Relaxed point defects in Hg3CdSe4 (Pmn21)

Each is one defect in a periodic cell, named by the atoms that it adds and removes. Nearby atoms may have rearranged, and its site needn't be the most stable one. Unless it was free, the lattice is the bulk crystal's, which may come from another functional.

As in place of one Se atom (AsCd6Hg18Se23, charge +1), relaxed in r2SCAN:
48
Lattice="0 7.5554 -7.1371 8.7254 0 -7.1371 -8.7254 -7.5554 -7.1371" pbc="T T T"
Cd 0.2 -1.359 -17.912
Se -2.068 -2.414 -16.956
As 1.011 0.988 -16.923
Hg 0.086 1.363 -14.574
Hg 2.002 -2.435 -14.497
Hg 0.111 -6.463 -14.29
Hg -2.161 -2.563 -14.279
Hg 6.487 4.877 -14.313
Cd -4.383 1.206 -14.177
Cd 4.141 1.175 -14.16
Se -2.114 2.485 -13.553
Se -2.141 -5.104 -13.416
Se -0.043 -1.196 -13.401
Se -4.33 -1.285 -13.319
Se 2.116 2.503 -13.124
Hg 1.58 -4.412 -11.037
Hg -1.644 2.84 -11.029
Hg -2.616 -4.633 -10.909
Hg 4.364 -1.15 -10.81
Cd 0.027 -1.095 -10.788
Hg 6.559 2.679 -10.774
Hg 4.451 6.256 -10.801
Hg -6.488 -5.37 -10.695
Hg -4.42 -1.211 -10.621
Hg 2.319 2.638 -10.452
Se -6.482 -2.794 -9.943
Se -2.141 -2.342 -9.796
Se 4.472 1.296 -9.758
Se -2.211 5.084 -9.844
Se -4.213 -6.353 -9.732
Se 2.16 -2.261 -9.737
Se 0.026 1.333 -9.74
Se 2.227 5.179 -9.734
Se -5.25 1.105 -9.64
Hg 2.192 -2.681 -7.074
Hg -2.173 -2.448 -7.097
Hg -0.045 1.21 -7.052
Cd 4.366 1.219 -7.112
Hg 2.219 4.995 -7.052
Se -6.555 -4.98 -6.392
Se -4.449 -1.372 -6.281
Se 4.369 -1.301 -6.296
Se -2.308 2.388 -6.292
Se -0.053 6.173 -6.265
Se 0.034 -1.308 -6.189
Se 2.186 2.438 -6.232
Cd 0.012 -1.238 -3.527
Se -0.074 1.254 -2.681

As in place of one Se atom (AsCd6Hg18Se23, charge +3), loosely relaxed in r2SCAN:
48
Lattice="0 7.5554 -7.1371 8.7254 0 -7.1371 -8.7254 -7.5554 -7.1371" pbc="T T T"
Cd 0.084 -1.503 -18.032
Se -2.121 -2.4 -16.925
As 1.13 0.841 -16.941
Se 3.422 0.997 -16.707
Hg 0.085 1.348 -14.658
Hg 6.448 4.905 -14.363
Hg -0.126 -6.524 -14.34
Hg 2.078 -2.575 -14.35
Hg -2.072 -2.556 -14.242
Cd -4.281 1.205 -14.23
Cd 4.136 1.244 -14.013
Hg 2.216 4.872 -13.974
Se -2.062 2.487 -13.581
Se -4.327 -1.303 -13.448
Se 0.041 -1.18 -13.425
Se -2.143 -5.056 -13.338
Se 2.037 2.459 -13.073
Hg 2.097 -4.206 -11.216
Hg -1.62 2.811 -11.032
Hg -2.62 -4.618 -10.803
Hg -4.409 -1.333 -10.847
Cd 0.054 -1.11 -10.784
Hg 4.313 -1.108 -10.808
Hg 6.488 2.697 -10.813
Hg 4.43 6.295 -10.812
Hg -6.562 -5.248 -10.667
Hg 2.287 2.661 -10.373
Se -6.531 -2.677 -9.852
Se -2.275 5.046 -9.887
Se -4.289 -6.313 -9.762
Se -2.145 -2.294 -9.786
Se 2.189 5.222 -9.803
Se 0.028 1.307 -9.729
Se 4.445 1.306 -9.738
Se 2.146 -2.314 -9.6
Hg 2.23 4.921 -7.169
Hg -2.133 -2.434 -7.087
Hg -0.036 1.224 -7.053
Cd 4.367 1.281 -7.087
Se -6.573 -5.166 -6.39
Se -4.426 -1.349 -6.289
Se 4.388 -1.248 -6.3
Se -2.294 2.428 -6.309
Se -0.036 6.126 -6.344
Se 0.037 -1.266 -6.172
Se 2.174 2.462 -6.204
Cd -0.073 -1.201 -3.51
Se -0.119 1.311 -2.684

As in place of one Se atom (AsCd6Hg18Se23, charge +2, atomic moments summing to 0.6 μB), loosely relaxed in r2SCAN:
48
Lattice="0 7.5554 -7.1371 8.7254 0 -7.1371 -8.7254 -7.5554 -7.1371" pbc="T T T"
Cd 0.174 -1.423 -17.961
Se -2.073 -2.406 -16.94
As 1.079 0.963 -16.948
Se 3.448 1.051 -16.739
Hg 0.079 1.413 -14.631
Hg 2.036 -2.468 -14.437
Hg -0.03 -6.522 -14.325
Hg -2.111 -2.555 -14.26
Hg 6.459 4.867 -14.323
Cd -4.315 1.192 -14.208
Cd 4.137 1.212 -14.072
Se -2.098 2.503 -13.562
Se -2.126 -5.068 -13.369
Se -4.323 -1.298 -13.375
Se 0.001 -1.153 -13.434
Se 2.078 2.473 -13.08
Hg 1.999 -4.266 -11.2
Hg -1.652 2.803 -11.018
Hg -2.619 -4.637 -10.84
Cd 0.043 -1.105 -10.806
Hg 4.354 -1.146 -10.79
Hg 6.525 2.692 -10.781
Hg 4.451 6.245 -10.811
Hg -6.516 -5.339 -10.694
Hg -4.416 -1.282 -10.732
Hg 2.29 2.637 -10.385
Se -6.485 -2.756 -9.897
Se -2.237 5.052 -9.854
Se -2.132 -2.319 -9.794
Se 4.459 1.294 -9.75
Se 2.213 5.194 -9.763
Se -4.243 -6.356 -9.749
Se 0.018 1.304 -9.726
Se 2.142 -2.296 -9.647
Hg -2.163 -2.421 -7.095
Cd 4.389 1.26 -7.099
Hg 2.223 4.969 -7.101
Hg -0.03 1.214 -7.04
Hg 2.214 -2.689 -6.916
Se -6.574 -5.085 -6.445
Se -4.442 -1.357 -6.274
Se 4.385 -1.267 -6.302
Se -2.298 2.391 -6.29
Se -0.051 6.135 -6.293
Se 0.035 -1.293 -6.178
Se 2.193 2.448 -6.228
Cd -0.028 -1.231 -3.519
Se -0.092 1.27 -2.691

As in place of one Se atom (AsCd12Hg36Se47, charge -1), relaxed in r2SCAN:
96
Lattice="8.7254 7.5554 -7.1371 -8.7254 7.5554 -7.1371 0 15.1108 7.1371" pbc="T T T"
Cd -0.002 13.86 -10.695
Cd -0.002 21.41 -10.56
Se -2.176 12.619 -9.816
Se 2.177 12.622 -9.818
Se 0.011 16.374 -9.834
Se 0.013 23.954 -9.776
Hg -0.013 16.327 -7.167
Cd -4.345 8.776 -7.133
Hg -0.013 8.784 -7.136
Cd 4.332 8.774 -7.133
Hg -2.191 12.581 -7.133
Hg 2.171 12.567 -7.135
Hg -6.76 12.665 -7.1
Hg 6.73 12.668 -7.079
Cd -4.372 16.364 -7.103
Cd 4.356 16.368 -7.104
Hg -2.213 20.108 -7.103
Hg 2.195 20.104 -7.109
Hg -0.014 23.909 -7.111
Se -6.505 10.055 -6.288
Se 6.492 10.054 -6.284
Se -4.377 13.838 -6.298
Se 4.353 13.841 -6.298
Se 2.177 10.049 -6.246
Se -2.19 10.056 -6.247
Se -0.006 13.832 -6.218
Se -2.183 17.595 -6.226
Se 2.167 17.594 -6.228
Se -0.007 21.384 -6.222
Se -2.199 25.177 -6.225
Se 2.183 25.174 -6.227
Se -0.006 28.954 -6.221
Hg -4.362 13.88 -3.654
Hg 4.37 13.875 -3.653
Hg -4.339 6.34 -3.563
Cd -0.002 6.291 -3.553
Hg 4.345 6.342 -3.563
Hg -6.533 10.109 -3.634
Hg -2.179 10.09 -3.558
Hg 2.204 10.093 -3.557
Hg 6.561 10.101 -3.629
Cd -0.001 13.841 -3.556
Hg -6.536 17.642 -3.647
Hg 6.57 17.631 -3.645
Hg -4.37 21.431 -3.563
Cd -0.001 21.4 -3.563
Hg 4.377 21.435 -3.562
Hg -2.182 17.623 -3.546
Hg 2.214 17.632 -3.549
Hg -2.166 25.209 -3.54
Hg 2.195 25.216 -3.545
Se -2.183 5.045 -2.663
Se 2.185 5.044 -2.673
Se 0.009 8.818 -2.703
Se -2.187 12.618 -2.687
Se 2.188 12.619 -2.689
Se -4.376 16.374 -2.657
Se 0.013 16.352 -2.683
Se 4.394 16.372 -2.659
Se -6.551 20.15 -2.681
Se 6.552 20.145 -2.681
Se -2.177 20.154 -2.679
Se 2.18 20.159 -2.68
Se -4.357 23.939 -2.656
Se 0.012 23.908 -2.678
Se 4.374 23.942 -2.655
Se -4.37 8.841 -2.643
Se 4.385 8.84 -2.641
Se -6.514 12.596 -2.64
Se 6.516 12.591 -2.636
Hg -0.008 1.274 0.048
Hg -0.013 8.554 -0.023
Hg -2.208 12.576 -0.006
Hg 2.194 12.568 -0.01
Hg -0.015 16.316 -0.012
Cd -4.379 16.373 0.002
Cd 4.367 16.373 -0.002
Hg -6.564 20.127 -0.004
Hg -2.183 20.115 0.004
Hg 2.168 20.108 0.001
Hg 6.547 20.132 -0.003
Se -2.174 10.064 0.84
Se 2.159 10.061 0.84
Se -0.004 13.821 0.915
Se -4.372 13.877 0.9
Se 4.355 13.877 0.9
Se -2.192 17.597 0.892
Se 2.177 17.592 0.885
Se -4.366 21.391 0.892
Se -0.005 21.383 0.913
Se 4.35 21.39 0.892
As -0.008 6.288 1.1
Cd -0.002 13.85 3.579
Hg -2.144 17.656 3.579
Hg 2.174 17.653 3.57
Se 0.01 16.347 4.477

One interstitial H atom (Cd6HHg18Se24, charge -1), loosely relaxed in r2SCAN:
49
Lattice="0 7.5554 -7.1371 8.7254 0 -7.1371 -8.7254 -7.5554 -7.1371" pbc="T T T"
Cd -0.08 -1.273 -17.809
Hg 2.431 2.702 -17.521
Se -2.236 -2.525 -17.009
Se 0.083 1.292 -16.961
Hg -2.048 -2.661 -14.347
Cd -4.315 1.122 -14.304
Hg -0.034 1.174 -14.295
Hg 6.608 4.963 -14.299
Hg 0.108 -6.373 -14.238
Cd 4.392 1.256 -14.232
Hg 2.298 -2.641 -14.059
Se -4.152 -1.376 -13.429
Se -2.187 2.494 -13.397
Se 2.189 2.473 -13.394
Se -2.094 -5.147 -13.348
Se 0.055 -1.32 -13.347
H -6.225 0.463 -12.217
Hg -5.817 -0.787 -11.143
Hg -6.394 -5.038 -10.8
Hg 4.383 -1.156 -10.76
Cd -0.16 -1.265 -10.687
Hg 2.276 2.526 -10.727
Hg 6.693 2.511 -10.726
Hg -2.159 2.58 -10.714
Hg 4.334 6.405 -10.729
Hg -1.969 -4.787 -10.649
Se -2.452 -2.324 -9.955
Se 0.043 1.283 -9.866
Se 2.167 5.068 -9.871
Se -4.228 -6.223 -9.82
Se 2.133 -2.327 -9.782
Se 4.447 1.322 -9.765
Se -2.182 5.099 -9.827
Se -4.234 1.245 -9.717
Se -6.686 -2.649 -9.633
Hg -2.117 -2.627 -7.395
Hg 0.061 1.179 -7.209
Hg 2.356 5.095 -7.2
Hg 2.176 -2.532 -7.089
Cd 4.423 1.22 -7.098
Se -4.246 -1.266 -6.253
Se 4.407 -1.305 -6.267
Se 2.231 2.497 -6.31
Se -0.032 -1.311 -6.229
Se -2.114 2.451 -6.246
Se 0.047 6.186 -6.23
Se -6.431 -5.131 -6.1
Cd -0.005 -1.221 -3.572
Se 0.116 1.261 -2.654

One interstitial H atom (Cd12HHg36Se48, charge +1), relaxed in r2SCAN:
97
Lattice="8.7254 7.5554 -7.1371 -8.7254 7.5554 -7.1371 0 15.1108 7.1371" pbc="T T T"
Cd 0.003 13.882 -10.688
Cd -0.005 21.478 -10.605
Se -2.173 12.638 -9.814
Se 2.18 12.637 -9.817
Se 0.011 16.397 -9.844
Se 0.014 23.961 -9.791
Hg -6.26 12.513 -7.264
Hg 6.255 12.527 -7.252
Hg -0.012 8.768 -7.156
Hg 2.135 12.572 -7.153
Cd -4.351 16.359 -7.176
Hg -0.012 16.361 -7.183
Cd 4.338 16.355 -7.176
Cd -4.365 8.783 -7.133
Cd 4.354 8.794 -7.14
Hg -2.152 12.596 -7.142
Hg -2.185 20.117 -7.117
Hg 2.18 20.102 -7.122
Hg -0.01 23.895 -7.095
Se -6.533 10.05 -6.266
Se -2.192 10.068 -6.286
Se 2.182 10.06 -6.288
Se 6.516 10.061 -6.268
Se 2.184 17.597 -6.251
Se -2.193 25.188 -6.251
Se -4.31 13.894 -6.195
Se 0 13.865 -6.215
Se 4.293 13.888 -6.211
Se -2.195 17.605 -6.249
Se 0.001 21.383 -6.225
Se 2.183 25.178 -6.246
Se -0.003 28.972 -6.216
Hg -4.393 6.356 -3.625
Hg 4.407 6.361 -3.64
Hg -6.515 10.116 -3.587
Hg -2.196 10.143 -3.633
Hg 6.549 10.12 -3.592
Hg 2.236 10.155 -3.637
Cd 0 13.863 -3.557
Hg -2.134 17.664 -3.574
Hg 2.182 17.674 -3.577
Cd 0.004 21.425 -3.568
Hg -4.329 21.462 -3.561
Hg 4.342 21.465 -3.565
Hg -2.144 25.235 -3.574
Hg 2.189 25.236 -3.57
Cd -0.006 6.278 -3.497
Hg -4.373 13.883 -3.495
Hg 4.389 13.885 -3.526
Hg -6.516 17.688 -3.48
Hg 6.554 17.685 -3.475
Se 0.015 8.842 -2.756
Se -2.209 5.058 -2.719
Se 2.21 5.062 -2.735
Se -4.343 8.844 -2.677
Se 4.368 8.849 -2.681
Se -6.557 12.619 -2.661
Se -2.168 12.616 -2.652
Se 2.18 12.624 -2.664
Se 6.554 12.62 -2.663
Se -4.336 16.406 -2.659
Se 0.019 16.364 -2.688
Se 4.362 16.402 -2.664
Se -6.543 20.211 -2.684
Se -2.161 20.17 -2.671
Se 2.172 20.176 -2.674
Se 6.547 20.211 -2.686
Se 0.018 23.931 -2.686
Se -4.335 23.968 -2.656
Se 4.362 23.969 -2.657
Hg -0.017 9.406 -0.227
Hg -0.018 1.237 -0.035
Hg -2.238 12.597 0.036
Hg 2.234 12.588 0.02
Hg -0.019 16.303 -0.021
Cd -4.372 16.378 0
Cd 4.361 16.38 -0.004
Hg -6.569 20.131 -0.005
Hg -2.154 20.12 0.008
Hg 2.138 20.111 0.002
Hg 6.555 20.148 -0.007
Se 4.345 21.402 0.846
Se -2.242 10.054 0.944
Se 2.223 10.052 0.937
Se 0 13.802 0.9
Se -4.393 13.88 0.897
Se 4.382 13.88 0.897
Se -2.184 17.6 0.877
Se 2.166 17.594 0.868
Se -4.36 21.393 0.859
Se -0.012 5.905 1.003
Se -0.004 21.4 0.967
H 0.009 4.499 1.441
Hg -2.177 17.63 3.545
Hg 2.211 17.628 3.535
Cd 0.001 13.884 3.557
Se 0.01 16.39 4.44

One interstitial Ag atom (AgCd6Hg18Se24, charge +1), relaxed in r2SCAN:
49
Lattice="0 7.5554 -7.1371 8.7254 0 -7.1371 -8.7254 -7.5554 -7.1371" pbc="T T T"
Cd -0.107 -1.297 -17.787
Hg 2.249 2.658 -17.827
Se 0.05 1.258 -16.976
Se -2.266 -2.502 -16.941
Hg -0.096 -6.326 -14.353
Hg -2.112 -2.604 -14.296
Hg 2.156 -2.432 -14.302
Cd -4.353 1.248 -14.299
Hg -0.01 1.227 -14.306
Cd 4.365 1.21 -14.256
Hg 6.45 4.946 -14.316
Se -2.232 -5.083 -13.376
Se -4.391 -1.288 -13.404
Se -2.188 2.473 -13.395
Se 2.188 2.453 -13.397
Se -0.027 -1.274 -13.335
Ag -6.549 -0.006 -12.124
Hg -6.489 -4.971 -10.714
Hg -2.117 -5.025 -10.715
Hg -4.254 -1.219 -10.668
Cd 0.005 -1.207 -10.677
Hg 4.397 -1.197 -10.704
Hg 2.226 2.548 -10.734
Hg 6.564 2.539 -10.726
Hg -2.121 2.577 -10.735
Hg 4.332 6.397 -10.74
Se 2.171 5.075 -9.86
Se -4.337 -6.235 -9.802
Se -6.558 -2.451 -9.827
Se -2.144 -2.51 -9.804
Se 2.183 -2.436 -9.799
Se -4.325 1.318 -9.784
Se 0.023 1.295 -9.824
Se 4.375 1.3 -9.79
Se -2.153 5.088 -9.823
Hg -0.021 1.186 -7.17
Hg 2.157 4.895 -7.231
Hg -2.174 -2.56 -7.125
Hg 2.167 -2.591 -7.125
Cd 4.324 1.222 -7.145
Se -6.565 -5.061 -6.283
Se 4.348 -1.275 -6.257
Se -4.356 -1.295 -6.236
Se 0.003 -1.305 -6.225
Se -2.185 2.468 -6.25
Se 2.162 2.451 -6.236
Se 0.001 6.253 -6.218
Cd 0.015 -1.209 -3.573
Se 0.026 1.3 -2.714

One interstitial Ag atom (AgCd6Hg18Se24, charge -1), relaxed in r2SCAN:
49
Lattice="0 7.5554 -7.1371 8.7254 0 -7.1371 -8.7254 -7.5554 -7.1371" pbc="T T T"
Cd 0.016 -1.22 -17.885
Hg 2.219 2.727 -17.848
Se 0.027 1.307 -17.07
Se -2.16 -2.437 -16.978
Hg -0.14 1.175 -14.455
Cd 4.415 1.189 -14.368
Hg -0.003 -6.348 -14.327
Hg -2.239 -2.626 -14.285
Hg 2.18 -2.561 -14.265
Cd -4.421 1.215 -14.3
Hg 2.165 4.693 -14.24
Hg 6.556 5.052 -14.178
Se -2.197 -5.137 -13.412
Se -4.392 -1.285 -13.431
Se -0.073 -1.32 -13.386
Se -2.231 2.402 -13.394
Se 2.145 2.141 -13.327
Ag 2.229 -0.298 -11.981
Hg -2.192 -5.011 -10.756
Hg -4.403 -1.21 -10.768
Hg 4.377 6.312 -10.812
Hg -6.496 -4.981 -10.699
Cd -0.153 -1.265 -10.66
Hg -2.151 2.518 -10.728
Hg 6.615 2.614 -10.713
Hg 4.594 -1.207 -10.636
Hg 2.209 2.503 -10.609
Se -4.397 1.311 -9.863
Se 2.186 5.048 -9.855
Se -4.361 -6.296 -9.81
Se -6.575 -2.47 -9.816
Se -2.269 -2.525 -9.813
Se 2.174 -2.36 -9.825
Se -2.08 5.018 -9.768
Se -0.039 1.258 -9.75
Se 4.457 1.344 -9.734
Hg 2.195 4.934 -7.182
Hg -2.088 -2.627 -7.094
Hg -0.058 1.181 -7.057
Cd 4.327 1.194 -7.086
Se -6.559 -5.081 -6.257
Se -4.28 -1.317 -6.304
Se 0.06 -1.335 -6.255
Se 4.312 -1.318 -6.31
Se 0.06 6.264 -6.26
Se -2.237 2.497 -6.247
Se 2.169 2.456 -6.232
Cd 0.027 -1.241 -3.621
Se 0.029 1.264 -2.714

One interstitial Al atom (AlCd6Hg18Se24, charge +3), loosely relaxed in r2SCAN:
49
Lattice="0 7.5554 -7.1371 8.7254 0 -7.1371 -8.7254 -7.5554 -7.1371" pbc="T T T"
Cd -0.071 -1.012 -17.88
Hg 2.171 2.586 -17.096
Se -2.102 -2.407 -16.926
Se -0.093 1.367 -16.798
Hg -0.441 -6.493 -14.431
Hg -2.366 -2.576 -14.324
Cd -4.47 1.364 -14.162
Hg 6.474 4.909 -14.199
Hg 0.026 1.098 -14.115
Cd 4.292 1.178 -14.147
Se -2.294 -5.019 -13.326
Se 2.064 -4.783 -13.336
Se 0.134 -1.462 -13.336
Se -4.35 -1.141 -13.339
Se -2.193 2.377 -13.299
Se 2.15 2.484 -13.327
Al 2.215 -2.448 -12.583
Hg -6.25 -5.397 -11.162
Hg 4.745 -0.943 -10.783
Hg -2.188 -4.864 -10.685
Cd -0.171 -1.133 -10.666
Hg -2.15 2.7 -10.676
Hg 6.68 2.652 -10.709
Hg -4.363 -1.08 -10.613
Hg 2.219 2.588 -10.624
Hg 4.419 6.345 -10.631
Se -6.606 -2.508 -10.544
Se 2.226 -2.34 -10.183
Se -0.02 1.344 -9.849
Se 4.451 1.431 -9.788
Se 2.185 5.134 -9.809
Se -4.31 -6.229 -9.698
Se -2.253 -2.408 -9.719
Se -4.298 1.367 -9.665
Se -2.128 5.136 -9.719
Hg -6.766 -3.618 -8.397
Hg -0.139 1.202 -7.233
Cd 4.303 1.219 -7.161
Hg -2.119 -2.769 -7.112
Hg 2.22 5.173 -7.148
Hg 2.091 -2.459 -6.51
Se 2.093 2.509 -6.52
Se -4.496 -1.413 -6.264
Se -0.07 6.284 -6.257
Se 4.366 -1.244 -6.194
Se -2.251 2.432 -6.201
Se -0.16 -1.237 -6.138
Cd 0.017 -1.124 -3.456
Se 0.125 1.411 -2.692

One interstitial Al atom (AlCd6Hg18Se24, charge +1), loosely relaxed in r2SCAN:
49
Lattice="0 7.5554 -7.1371 8.7254 0 -7.1371 -8.7254 -7.5554 -7.1371" pbc="T T T"
Cd -0.026 -1.042 -17.788
Se 0.046 1.469 -16.977
Se -2.17 -2.36 -16.948
Hg 2.213 4.095 -14.723
Hg -2.511 -2.784 -14.384
Hg -0.188 1.182 -14.38
Hg 0.027 -6.395 -14.349
Cd -4.46 1.218 -14.266
Cd 4.366 1.28 -14.267
Hg 6.406 5.274 -14.124
Se -0.011 -1.419 -13.477
Se -2.196 -5.155 -13.373
Se -4.381 -1.26 -13.321
Se -2.278 2.452 -13.343
Se 2.093 1.547 -12.853
Al 2.171 -0.841 -12.572
Hg -6.481 -5.109 -10.911
Hg 4.412 6.43 -10.855
Cd -0.415 -1.07 -10.776
Hg 4.903 -0.942 -10.849
Hg 6.59 2.688 -10.752
Hg -2.202 -4.932 -10.732
Hg -2.126 2.628 -10.67
Hg -4.385 -0.992 -10.648
Hg 2.222 -4.487 -10.38
Se 2.175 -1.816 -10.394
Hg 2.198 2.666 -10.344
Se -6.579 -2.457 -10.034
Se -4.366 -6.214 -9.764
Se -4.424 1.48 -9.774
Se 2.211 5.197 -9.751
Se -2.331 -2.454 -9.71
Se -0.082 1.326 -9.685
Se 4.477 1.401 -9.702
Se -2.065 5.119 -9.714
Hg -6.563 -3.278 -7.664
Hg -1.738 -2.688 -7.105
Hg 2.156 4.976 -7.091
Hg -0.254 1.073 -7
Cd 4.334 1.114 -7.043
Se -4.399 -1.363 -6.39
Se 2.112 2.431 -6.377
Se 4.094 -1.373 -6.285
Se -2.265 2.608 -6.26
Se 0.253 -1.351 -6.212
Se -0.005 6.277 -6.166
Se -6.585 -5.169 -6.014
Cd 0.029 -1.161 -3.595
Se 0.018 1.361 -2.702

One interstitial Al atom (AlCd6Hg18Se24, charge +2, atomic moments summing to 0.6 μB), loosely relaxed in r2SCAN:
49
Lattice="0 7.5554 -7.1371 8.7254 0 -7.1371 -8.7254 -7.5554 -7.1371" pbc="T T T"
Cd -0.012 -0.989 -17.787
Se -2.139 -2.337 -16.92
Se 0.11 1.52 -16.948
Hg 2.085 -3.254 -14.802
Hg -0.032 -6.449 -14.4
Hg -2.509 -2.829 -14.373
Hg -0.2 1.121 -14.376
Cd -4.46 1.178 -14.317
Cd 4.401 1.227 -14.262
Hg 6.541 5.019 -14.176
Se -2.184 -5.184 -13.36
Se 0.043 -1.441 -13.434
Se -4.355 -1.27 -13.313
Se -2.289 2.382 -13.347
Se 2.115 1.615 -12.924
Al 2.177 -0.787 -12.489
Hg -6.478 -5.096 -10.907
Hg 4.949 -0.9 -10.836
Hg 4.374 6.381 -10.76
Hg -2.157 -4.982 -10.712
Cd -0.426 -1.131 -10.73
Hg -4.479 -0.908 -10.651
Hg -2.191 2.607 -10.683
Hg 6.628 2.736 -10.719
Hg 2.227 -4.441 -10.602
Hg 2.223 2.677 -10.429
Se 2.164 -1.844 -10.267
Se -6.602 -2.455 -10.044
Se -4.36 -6.223 -9.805
Se -2.425 -2.461 -9.783
Se -0.074 1.328 -9.795
Se 4.486 1.421 -9.722
Se -4.49 1.548 -9.745
Se -2.063 5.089 -9.738
Se 2.207 5.17 -9.725
Hg -1.905 -2.806 -7.23
Hg 2.137 -2.841 -7.171
Hg -0.111 1.132 -7.162
Cd 4.354 1.113 -7.083
Hg 2.173 5.002 -7.029
Se 2.151 2.419 -6.383
Se -4.426 -1.38 -6.316
Se 4.303 -1.383 -6.255
Se -0.005 -1.345 -6.21
Se -2.208 2.483 -6.224
Se -0.005 6.262 -6.158
Se -6.603 -5.22 -6.098
Cd 0.057 -1.189 -3.557
Se 0.029 1.344 -2.735

One interstitial Cu atom (Cd6CuHg18Se24, charge +3, atomic moments summing to 1.5 μB), loosely relaxed in r2SCAN:
49
Lattice="0 7.5554 -7.1371 8.7254 0 -7.1371 -8.7254 -7.5554 -7.1371" pbc="T T T"
Cd 0.016 -1.22 -17.837
Hg 2.263 2.578 -17.805
Se -2.179 -2.473 -16.988
Se 0.06 1.269 -16.923
Hg -2.002 -2.675 -14.405
Hg 6.341 4.904 -14.357
Hg -0.219 -6.227 -14.349
Hg 2.138 -2.279 -14.3
Hg 0.014 1.212 -14.264
Cd -4.222 1.329 -14.313
Cd 4.377 1.182 -14.216
Cu -6.643 -0.027 -13.461
Se -4.525 -1.219 -13.382
Se 2.207 2.457 -13.389
Se -2.276 -5.038 -13.28
Se -0.065 -1.293 -13.261
Se -2.12 2.501 -13.319
Hg -4.367 -1.17 -10.716
Hg 2.24 2.504 -10.748
Hg 6.556 2.551 -10.729
Hg 4.361 6.371 -10.671
Hg -6.482 -4.987 -10.59
Hg -2.06 -4.947 -10.58
Cd 0.012 -1.228 -10.583
Hg 4.347 -1.2 -10.629
Hg -2.134 2.55 -10.638
Se 2.184 5.053 -9.867
Se -4.298 -6.238 -9.8
Se -6.55 -2.468 -9.783
Se 2.18 -2.495 -9.762
Se -2.215 -2.443 -9.782
Se 0.043 1.293 -9.788
Se 4.391 1.308 -9.757
Se -2.165 5.087 -9.826
Se -4.328 1.296 -9.742
Hg 2.146 4.737 -7.286
Hg -2.182 -2.551 -7.118
Hg 2.171 -2.569 -7.082
Hg -0.014 1.173 -7.143
Cd 4.312 1.23 -7.12
Se -6.541 -5.171 -6.217
Se -4.357 -1.322 -6.17
Se -0.001 -1.306 -6.196
Se 4.35 -1.258 -6.204
Se -2.173 2.472 -6.239
Se 0.029 6.266 -6.229
Se 2.153 2.425 -6.137
Cd 0.019 -1.218 -3.542
Se 0.009 1.297 -2.687

One interstitial Cu atom (Cd6CuHg18Se24, charge -1), relaxed in r2SCAN:
49
Lattice="0 7.5554 -7.1371 8.7254 0 -7.1371 -8.7254 -7.5554 -7.1371" pbc="T T T"
Hg 2.486 2.734 -17.952
Cd 0.009 -0.977 -17.876
Se 0.045 1.553 -17.188
Se -2.124 -2.349 -16.973
Hg -0.066 0.22 -14.47
Hg 2.039 -2.274 -14.362
Hg 6.547 5.023 -14.364
Hg 0.033 -6.365 -14.298
Hg -2.122 -2.404 -14.32
Cd -4.206 1.24 -14.213
Cd 4.293 1.405 -14.194
Se -2.285 -5.114 -13.526
Se -1.976 2.418 -13.474
Se 1.977 2.382 -13.475
Se -4.374 -1.294 -13.41
Se -0.012 -2.479 -12.718
Cu 0.076 -4.721 -12.037
Hg -2.161 2.628 -10.881
Hg 2.252 2.61 -10.901
Hg -2.346 -4.833 -10.795
Hg 4.4 6.44 -10.759
Hg -6.534 -4.891 -10.657
Hg -4.318 -1.117 -10.749
Hg 4.358 -1.088 -10.715
Hg 6.562 2.672 -10.698
Cd 0.012 -1.149 -10.421
Se -6.585 -2.337 -9.866
Se -2.169 5.14 -9.88
Se 2.203 5.121 -9.87
Se -4.37 -6.191 -9.772
Se 0.025 1.395 -9.811
Se 4.366 1.411 -9.794
Se -2.261 -2.387 -9.671
Se 2.266 -2.377 -9.676
Se -4.276 1.38 -9.749
Hg -0.015 1.192 -7.154
Hg 2.176 4.958 -7.223
Cd 4.27 1.175 -7.142
Hg -2.381 -2.652 -6.977
Hg 2.138 -2.668 -6.998
Se -6.405 -5.043 -6.426
Se 4.35 -1.309 -6.267
Se -4.462 -1.158 -6.251
Se 0.016 6.242 -6.26
Se -0.065 -1.293 -6.242
Se -2.181 2.535 -6.238
Se 2.16 2.493 -6.21
Cd 0.033 -1.163 -3.599
Se -0.001 1.342 -2.69
